Relaxed structures from a DFT study of RuCp2 adsorbed on bare monoclinic ZrO2(-111)

They can include metastable forms and reference structures, such as a clean host or a free molecule. Learned potentials proposed many of the starting structures, and made any amorphous part.

A slab (C10H10O72RuZr36), relaxed in r2SCAN+rVV10 with the first 36 atoms held:
129
Lattice="11.9703 0 0 -4.9808 11.1149 0 0 0 30" pbc="T T F"
O 8.003 3.232 5
O 2.352 6.937 5
O -3.298 10.642 5
O 10.682 0.442 5.446
O 5.032 4.147 5.446
O -0.619 7.852 5.446
O 4.436 0.532 5.537
O -1.214 4.237 5.537
O 5.106 7.942 5.537
O 8.232 0.659 5.926
Zr 9.528 2.347 5.899
O 2.582 4.364 5.926
Zr 3.877 6.052 5.899
O -3.069 8.069 5.926
Zr -1.773 9.757 5.899
O 1.8 2.027 6.142
O 8.12 5.732 6.142
O 2.47 9.437 6.142
Zr 3.832 2.599 6.155
Zr -1.819 6.304 6.155
Zr 4.501 10.009 6.155
Zr 6.307 0.128 6.431
Zr 0.589 0.353 6.428
Zr 0.657 3.833 6.431
Zr 6.909 4.058 6.428
Zr 6.976 7.538 6.431
Zr 1.258 7.763 6.428
O 5.876 2.143 6.948
O 0.226 5.848 6.948
O 6.546 9.553 6.948
O -0.562 2.257 7.149
O 5.758 5.962 7.149
O 0.108 9.667 7.149
O 8.593 3.098 7.498
O 2.943 6.803 7.498
O -2.708 10.508 7.498
O 3.777 2.965 8.138
O -1.875 6.667 8.134
O 4.446 10.365 8.139
O 6.695 0.216 8.509
O 1.043 3.919 8.512
O 7.362 7.627 8.509
O 0.243 0.304 8.738
O 6.561 4.008 8.738
O 0.91 7.713 8.739
Zr 5.539 2.069 9.048
Zr 6.212 9.476 9.05
Zr -0.108 5.776 9.056
O 4.245 0.476 9.18
O -1.399 4.175 9.201
O 4.919 7.883 9.206
Zr -0.276 2.291 9.287
Zr 6.044 5.997 9.287
Zr 0.391 9.702 9.286
Zr 8.618 3.609 9.515
Zr 2.964 7.306 9.522
Zr -2.682 11.024 9.515
O 9.738 1.72 9.597
O 4.096 5.426 9.609
O -1.556 9.138 9.62
Zr 8.451 0.13 9.753
Zr 2.796 3.838 9.762
Zr -2.849 7.536 9.757
O 1.782 1.897 10.074
O 8.099 5.598 10.07
O 2.451 9.299 10.07
O 7.295 1.978 10.297
O 1.654 5.684 10.296
O -4.002 9.391 10.3
O 4.559 2.934 10.673
O -1.118 6.633 10.654
O 5.238 10.354 10.672
O -0.261 2.776 11.309
O 6.082 6.523 11.305
O 0.438 10.284 11.29
O 8.908 3.638 11.652
O 3.268 7.343 11.672
O -2.394 11.063 11.658
O 8.12 0.054 11.855
O 2.46 3.773 11.868
O -3.177 7.468 11.869
Zr 2.107 9.257 12.343
Zr 1.434 1.849 12.378
Zr 7.687 2.065 12.376
Zr 7.761 5.546 12.373
Zr 2.03 5.783 12.406
Zr -3.611 9.485 12.378
O 0.858 7.607 12.46
O 6.547 3.876 12.643
Zr -1.141 7.005 12.65
O 0.227 0.173 12.68
Zr 4.515 3.313 12.65
Zr 5.182 10.711 12.653
O 0.088 5.244 12.788
O 5.773 1.546 12.931
Zr -1.19 3.561 12.895
Zr 5.147 7.258 12.901
O 6.434 8.953 12.897
Zr -0.513 10.977 12.894
O 9.55 1.663 13.281
O 3.946 5.354 13.262
O -1.747 9.096 13.282
O 3.311 1.763 13.365
O -2.348 5.442 13.362
O 3.976 9.165 13.365
O 0.339 2.684 13.808
O 6.669 6.369 13.808
O 0.995 10.041 13.794
H 2.569 7.358 15.042
H 0.119 8.398 15.234
C 1.674 6.795 15.276
C 0.361 7.361 15.417
H 2.41 4.688 15.576
C 1.593 5.393 15.591
C -0.525 6.306 15.816
C 0.237 5.101 15.931
H -1.584 6.403 16.002
H -0.138 4.125 16.195
Ru 1.021 6.574 17.33
H 3.216 8.167 18.411
C 2.349 7.603 18.718
H 0.718 9.135 18.693
C 1.026 8.116 18.868
H 3.167 5.54 19.017
C 2.322 6.21 19.037
C 0.179 7.04 19.279
C 0.981 5.863 19.386
H -0.88 7.107 19.476
H 0.635 4.884 19.678

A slab (C10H10O72RuZr36), relaxed in r2SCAN+rVV10 with the first 36 atoms held:
129
Lattice="11.9703 0 0 -4.9808 11.1149 0 0 0 30" pbc="T T F"
O 8.003 3.232 5
O 2.352 6.937 5
O -3.298 10.642 5
O 10.682 0.442 5.446
O 5.032 4.147 5.446
O -0.619 7.852 5.446
O 4.436 0.532 5.537
O -1.214 4.237 5.537
O 5.106 7.942 5.537
O 8.232 0.659 5.926
Zr 9.528 2.347 5.899
O 2.582 4.364 5.926
Zr 3.877 6.052 5.899
O -3.069 8.069 5.926
Zr -1.773 9.757 5.899
O 1.8 2.027 6.142
O 8.12 5.732 6.142
O 2.47 9.437 6.142
Zr 3.832 2.599 6.155
Zr -1.819 6.304 6.155
Zr 4.501 10.009 6.155
Zr 6.307 0.128 6.431
Zr 0.589 0.353 6.428
Zr 0.657 3.833 6.431
Zr 6.909 4.058 6.428
Zr 6.976 7.538 6.431
Zr 1.258 7.763 6.428
O 5.876 2.143 6.948
O 0.226 5.848 6.948
O 6.546 9.553 6.948
O -0.562 2.257 7.149
O 5.758 5.962 7.149
O 0.108 9.667 7.149
O 8.593 3.098 7.498
O 2.943 6.803 7.498
O -2.708 10.508 7.498
O 3.775 2.961 8.135
O -1.874 6.659 8.139
O 4.446 10.374 8.138
O 6.694 0.214 8.512
O 1.042 3.922 8.509
O 7.364 7.625 8.509
O 0.241 0.303 8.738
O 6.561 4.008 8.739
O 0.913 7.713 8.738
Zr -0.109 5.771 9.05
Zr 6.208 9.479 9.048
Zr 5.542 2.071 9.056
O 4.252 0.47 9.203
O -1.401 4.178 9.206
O 4.915 7.885 9.182
Zr -0.276 2.292 9.287
Zr 6.041 5.997 9.287
Zr 0.393 9.7 9.287
Zr 8.615 3.6 9.522
Zr 2.968 7.318 9.515
Zr -2.683 11.018 9.515
O 9.747 1.721 9.608
O 4.094 5.433 9.618
O -1.563 9.129 9.595
Zr 8.446 0.133 9.763
Zr 2.802 3.831 9.758
Zr -2.85 7.539 9.753
O 1.78 1.892 10.07
O 8.101 5.593 10.071
O 2.452 9.306 10.074
O 7.305 1.979 10.297
O 1.648 5.686 10.3
O -4.006 9.387 10.297
O 4.534 2.931 10.654
O -1.081 6.649 10.672
O 5.229 10.345 10.673
O -0.238 2.816 11.305
O 6.087 6.573 11.292
O 0.407 10.181 11.31
O 8.918 3.636 11.672
O 3.256 7.357 11.658
O -2.393 11.046 11.652
O 8.109 0.066 11.867
O 2.473 3.762 11.87
O -3.18 7.463 11.855
Zr 7.758 5.55 12.344
Zr 1.441 1.84 12.373
Zr 7.68 2.077 12.406
Zr 2.04 5.779 12.378
Zr 2.103 9.257 12.378
Zr -3.615 9.474 12.376
O 6.51 3.9 12.475
O 0.227 0.17 12.645
Zr 4.509 3.298 12.651
Zr -1.138 7.006 12.653
O 0.897 7.581 12.682
Zr 5.184 10.722 12.65
O 5.737 1.536 12.78
Zr -1.173 3.552 12.901
O 0.114 5.247 12.896
Zr 5.137 7.271 12.895
O 6.441 8.954 12.929
Zr -0.521 10.969 12.894
O 9.594 1.647 13.263
O 3.903 5.389 13.284
O -1.751 9.072 13.282
O 3.301 1.735 13.361
O -2.343 5.458 13.365
O 3.98 9.171 13.366
O 0.348 2.663 13.808
O 6.648 6.34 13.795
O 1.009 10.092 13.807
H 8.27 3.504 15.081
H 5.885 4.703 15.238
C 7.335 3.002 15.296
C 6.061 3.652 15.424
H 7.926 0.846 15.587
C 7.159 1.607 15.6
C 5.102 2.654 15.799
C 5.783 1.401 15.917
H 4.049 2.818 15.974
H 5.341 0.451 16.174
Ru 6.638 2.809 17.339
H 9.01 4.062 18.488
H 6.679 5.401 18.677
C 8.057 3.64 18.767
C 6.823 4.349 18.868
H 8.543 1.48 19.108
C 7.809 2.27 19.093
C 5.81 3.417 19.254
C 6.421 2.134 19.397
H 4.768 3.645 19.413
H 5.92 1.221 19.681

A slab (C10H10O72RuZr36), relaxed in r2SCAN+rVV10 with the first 36 atoms held:
129
Lattice="11.9703 0 0 -4.9808 11.1149 0 0 0 30" pbc="T T F"
O 8.003 3.232 5
O 2.352 6.937 5
O -3.298 10.642 5
O 10.682 0.442 5.446
O 5.032 4.147 5.446
O -0.619 7.852 5.446
O 4.436 0.532 5.537
O -1.214 4.237 5.537
O 5.106 7.942 5.537
O 8.232 0.659 5.926
Zr 9.528 2.347 5.899
O 2.582 4.364 5.926
Zr 3.877 6.052 5.899
O -3.069 8.069 5.926
Zr -1.773 9.757 5.899
O 1.8 2.027 6.142
O 8.12 5.732 6.142
O 2.47 9.437 6.142
Zr 3.832 2.599 6.155
Zr -1.819 6.304 6.155
Zr 4.501 10.009 6.155
Zr 6.307 0.128 6.431
Zr 0.589 0.353 6.428
Zr 0.657 3.833 6.431
Zr 6.909 4.058 6.428
Zr 6.976 7.538 6.431
Zr 1.258 7.763 6.428
O 5.876 2.143 6.948
O 0.226 5.848 6.948
O 6.546 9.553 6.948
O -0.562 2.257 7.149
O 5.758 5.962 7.149
O 0.108 9.667 7.149
O 8.593 3.098 7.498
O 2.943 6.803 7.498
O -2.708 10.508 7.498
O 3.776 2.954 8.139
O -1.874 6.669 8.138
O 4.444 10.371 8.135
O 6.692 0.217 8.509
O 1.045 3.92 8.509
O 7.363 7.624 8.512
O 0.241 0.303 8.739
O 6.563 4.008 8.738
O 0.911 7.712 8.737
Zr -0.112 5.774 9.048
Zr 5.542 2.065 9.05
Zr 6.212 9.48 9.056
O 4.249 0.472 9.207
O -1.405 4.18 9.182
O 4.922 7.879 9.204
Zr -0.279 2.291 9.287
Zr 6.044 5.995 9.287
Zr 0.394 9.701 9.287
Zr 8.618 3.613 9.515
Zr 2.968 7.313 9.515
Zr -2.686 11.01 9.522
O 9.744 1.728 9.617
O 4.087 5.424 9.595
O -1.554 9.13 9.608
Zr 8.452 0.126 9.758
Zr 2.8 3.834 9.753
Zr -2.855 7.543 9.763
O 1.781 1.888 10.071
O 8.102 5.601 10.073
O 2.449 9.302 10.07
O 7.298 1.98 10.3
O 1.644 5.682 10.297
O -3.996 9.389 10.297
O 4.569 2.944 10.672
O -1.091 6.64 10.673
O 5.204 10.342 10.654
O -0.233 2.867 11.292
O 6.057 6.475 11.31
O 0.431 10.225 11.305
O 8.906 3.652 11.658
O 3.257 7.341 11.652
O -2.383 11.046 11.673
O 8.123 0.057 11.87
O 2.47 3.757 11.855
O -3.192 7.476 11.867
Zr 1.438 1.845 12.345
Zr 7.69 2.073 12.379
Zr 7.754 5.552 12.378
Zr 2.036 5.769 12.376
Zr 2.11 9.249 12.373
Zr -3.621 9.486 12.407
O 0.19 0.194 12.476
O 0.897 7.579 12.645
Zr 4.513 3.3 12.653
O 6.547 3.875 12.682
Zr -1.135 7.016 12.65
Zr 5.178 10.707 12.651
O 6.406 8.945 12.778
O 5.765 1.541 12.896
Zr -1.183 3.565 12.895
O 0.121 5.248 12.928
Zr 5.129 7.263 12.894
Zr -0.504 10.962 12.9
O 9.554 1.683 13.284
O 3.899 5.366 13.282
O -1.705 9.056 13.262
O 3.307 1.753 13.365
O -2.34 5.466 13.366
O 3.971 9.145 13.361
O 0.328 2.634 13.796
O 6.659 6.387 13.807
O 1.018 10.073 13.808
H -3.02 10.896 15.078
H -0.417 0.993 15.246
C -3.958 10.398 15.292
C 6.743 11.056 15.428
H -3.379 8.238 15.573
C 7.83 9.003 15.592
C 5.779 10.062 15.803
C 6.454 8.805 15.913
H 4.728 10.232 15.982
H 6.007 7.856 16.168
Ru 7.323 10.201 17.338
H 2.729 0.298 18.482
H 0.422 1.674 18.683
C -3.21 11.005 18.763
C 0.549 0.619 18.87
H -2.758 8.836 19.096
C -3.478 9.639 19.087
C 6.512 10.818 19.258
C 7.103 9.524 19.395
H 5.474 11.061 19.421
H 6.588 8.619 19.678

A slab (C10H10O72RuZr36), relaxed in r2SCAN+rVV10 with the first 36 atoms held:
129
Lattice="11.9703 0 0 -4.9808 11.1149 0 0 0 30" pbc="T T F"
O 8.003 3.232 5
O 2.352 6.937 5
O -3.298 10.642 5
O 10.682 0.442 5.446
O 5.032 4.147 5.446
O -0.619 7.852 5.446
O 4.436 0.532 5.537
O -1.214 4.237 5.537
O 5.106 7.942 5.537
O 8.232 0.659 5.926
Zr 9.528 2.347 5.899
O 2.582 4.364 5.926
Zr 3.877 6.052 5.899
O -3.069 8.069 5.926
Zr -1.773 9.757 5.899
O 1.8 2.027 6.142
O 8.12 5.732 6.142
O 2.47 9.437 6.142
Zr 3.832 2.599 6.155
Zr -1.819 6.304 6.155
Zr 4.501 10.009 6.155
Zr 6.307 0.128 6.431
Zr 0.589 0.353 6.428
Zr 0.657 3.833 6.431
Zr 6.909 4.058 6.428
Zr 6.976 7.538 6.431
Zr 1.258 7.763 6.428
O 5.876 2.143 6.948
O 0.226 5.848 6.948
O 6.546 9.553 6.948
O -0.562 2.257 7.149
O 5.758 5.962 7.149
O 0.108 9.667 7.149
O 8.593 3.098 7.498
O 2.943 6.803 7.498
O -2.708 10.508 7.498
O 3.775 2.959 8.144
O -1.874 6.658 8.138
O 4.445 10.37 8.137
O 6.69 0.221 8.51
O 1.048 3.92 8.514
O 7.364 7.623 8.508
O 0.241 0.303 8.739
O 6.56 4.007 8.739
O 0.909 7.711 8.739
Zr -0.106 5.77 9.049
Zr 6.209 9.477 9.048
Zr 5.534 2.074 9.06
O 4.248 0.473 9.205
O -1.399 4.177 9.201
O 4.918 7.885 9.192
Zr -0.277 2.293 9.288
Zr 6.042 5.995 9.287
Zr 0.392 9.702 9.285
Zr 8.618 3.606 9.519
Zr 2.967 7.32 9.515
Zr -2.685 11.014 9.516
O 9.74 1.722 9.604
O 4.09 5.431 9.611
O -1.562 9.128 9.6
Zr 8.446 0.128 9.755
Zr 2.81 3.827 9.777
Zr -2.851 7.533 9.755
O 1.778 1.891 10.077
O 8.102 5.594 10.068
O 2.446 9.311 10.058
O 7.295 1.979 10.301
O 1.649 5.681 10.302
O -4.008 9.381 10.293
O 4.564 2.941 10.693
O -1.082 6.644 10.67
O 5.229 10.348 10.669
O -0.259 2.802 11.31
O 6.084 6.533 11.297
O 0.417 10.211 11.307
O 3.236 7.379 11.646
O -2.406 11.034 11.643
O 8.903 3.643 11.661
O 8.111 0.053 11.859
O 2.457 3.751 11.885
O -3.18 7.46 11.857
Zr 1.432 1.83 12.363
Zr 7.677 2.068 12.38
Zr 7.755 5.547 12.37
Zr 2.036 5.782 12.368
Zr 2.103 9.256 12.376
Zr -3.62 9.47 12.373
O 0.216 0.168 12.653
Zr 4.5 3.307 12.708
O 6.539 3.877 12.661
Zr -1.14 7.001 12.652
O 0.888 7.578 12.672
Zr 5.177 10.712 12.651
O 5.762 1.538 12.922
Zr -1.184 3.55 12.909
O 0.11 5.24 12.896
Zr 5.132 7.261 12.893
O 6.431 8.957 12.898
Zr -0.524 10.953 12.902
O 3.942 5.407 13.168
O 3.295 1.701 13.336
O 9.547 1.665 13.281
O -1.75 9.073 13.28
O -2.343 5.455 13.367
O 3.979 9.164 13.366
O 0.341 2.657 13.81
O 6.666 6.381 13.799
O 1.003 10.072 13.809
H 4.938 2.529 15.359
H 2.26 3.014 15.424
C 4.465 3.479 15.58
C 3.045 3.714 15.67
C 5.141 4.682 15.973
H 6.207 4.845 15.974
C 2.861 5.063 16.1
H 1.909 5.546 16.264
C 4.149 5.656 16.286
H 4.341 6.668 16.609
Ru 3.939 3.951 17.636
H 4.939 1.425 18.701
H 2.286 1.877 18.856
C 4.47 2.346 19.008
C 3.064 2.586 19.09
C 5.147 3.542 19.401
H 6.216 3.679 19.447
C 2.872 3.93 19.53
H 1.921 4.415 19.691
C 4.159 4.521 19.722
H 4.35 5.53 20.055
